Relaxed structures from a DFT study of a free-standing 1.52 nm diameter [100] nanowire of Nb (Im-3m); 33 atoms per repeat

They can include metastable forms, forms that only their symmetry keeps from distorting, and reference structures, such as a clean host or a free molecule. Many lattices were held, and may come from another functional.

A wire (33 Nb atoms), relaxed in PBEsol:
33
Lattice="3.3199 0 0 0 27.1 0 0 -13.55 23.4693" pbc="T F F"
Nb 1.66 3.525 6.249
Nb 0 5.82 6.201
Nb 1.66 8.08 6.169
Nb 0 10.192 6.321
Nb 0 1.434 6.394
Nb 1.66 5.823 8.444
Nb 1.66 1.29 8.484
Nb 0 3.563 8.522
Nb 0 8.083 8.464
Nb 1.66 10.372 8.496
Nb 0 12.546 8.655
Nb 0 1.242 10.78
Nb 1.66 3.484 10.783
Nb 0 5.808 10.767
Nb 1.66 8.083 10.79
Nb 0 10.38 10.77
Nb 1.66 12.683 10.758
Nb 1.66 1.209 13.04
Nb 0 3.504 13.043
Nb 1.66 5.83 13.043
Nb 0 8.075 13.035
Nb 1.66 10.381 13.047
Nb 0 12.693 13.053
Nb 0 1.361 15.152
Nb 1.66 12.534 15.152
Nb 1.66 3.536 15.332
Nb 0 5.81 15.34
Nb 1.66 8.087 15.341
Nb 0 10.365 15.324
Nb 0 3.695 17.506
Nb 1.66 10.192 17.493
Nb 1.66 5.798 17.643
Nb 0 8.093 17.653

A wire (33 Nb atoms), relaxed in r2SCAN:
33
Lattice="3.3199 0 0 0 27.1 0 0 -13.55 23.4693" pbc="T F F"
Nb 0 5.808 6.124
Nb 1.66 8.091 6.083
Nb 1.66 3.489 6.185
Nb 0 10.224 6.23
Nb 0 1.373 6.331
Nb 1.66 1.227 8.446
Nb 1.66 5.818 8.415
Nb 0 8.106 8.425
Nb 1.66 10.422 8.437
Nb 0 3.529 8.488
Nb 0 12.623 8.608
Nb 0 10.427 10.744
Nb 1.66 12.756 10.732
Nb 0 1.165 10.767
Nb 1.66 3.455 10.778
Nb 0 5.802 10.763
Nb 1.66 8.11 10.775
Nb 1.66 1.123 13.051
Nb 0 3.464 13.066
Nb 1.66 5.814 13.07
Nb 0 8.102 13.062
Nb 1.66 10.426 13.071
Nb 0 12.769 13.074
Nb 0 1.27 15.184
Nb 1.66 12.624 15.191
Nb 1.66 3.477 15.382
Nb 0 5.784 15.387
Nb 1.66 8.112 15.385
Nb 0 10.42 15.379
Nb 0 3.649 17.583
Nb 1.66 10.232 17.583
Nb 1.66 5.773 17.716
Nb 0 8.114 17.729

A wire (33 Nb atoms, net moment 0.7 μB), relaxed in r2SCAN:
33
Lattice="3.3199 0 0 0 27.1 0 0 -13.55 23.4693" pbc="T F F"
Nb 0 5.807 6.124
Nb 1.66 8.091 6.083
Nb 1.66 3.491 6.184
Nb 0 10.223 6.23
Nb 0 1.372 6.33
Nb 1.66 1.226 8.449
Nb 1.66 5.819 8.415
Nb 0 8.106 8.425
Nb 1.66 10.422 8.437
Nb 0 3.529 8.487
Nb 0 12.623 8.608
Nb 0 10.427 10.744
Nb 1.66 12.756 10.732
Nb 0 1.166 10.766
Nb 1.66 3.454 10.779
Nb 0 5.802 10.763
Nb 1.66 8.11 10.775
Nb 1.66 1.123 13.05
Nb 0 3.464 13.066
Nb 1.66 5.815 13.07
Nb 0 8.102 13.062
Nb 1.66 10.426 13.072
Nb 0 12.769 13.074
Nb 0 1.269 15.183
Nb 1.66 12.624 15.191
Nb 1.66 3.477 15.382
Nb 0 5.784 15.387
Nb 1.66 8.112 15.386
Nb 0 10.42 15.379
Nb 0 3.649 17.582
Nb 1.66 10.232 17.583
Nb 1.66 5.773 17.716
Nb 0 8.114 17.729
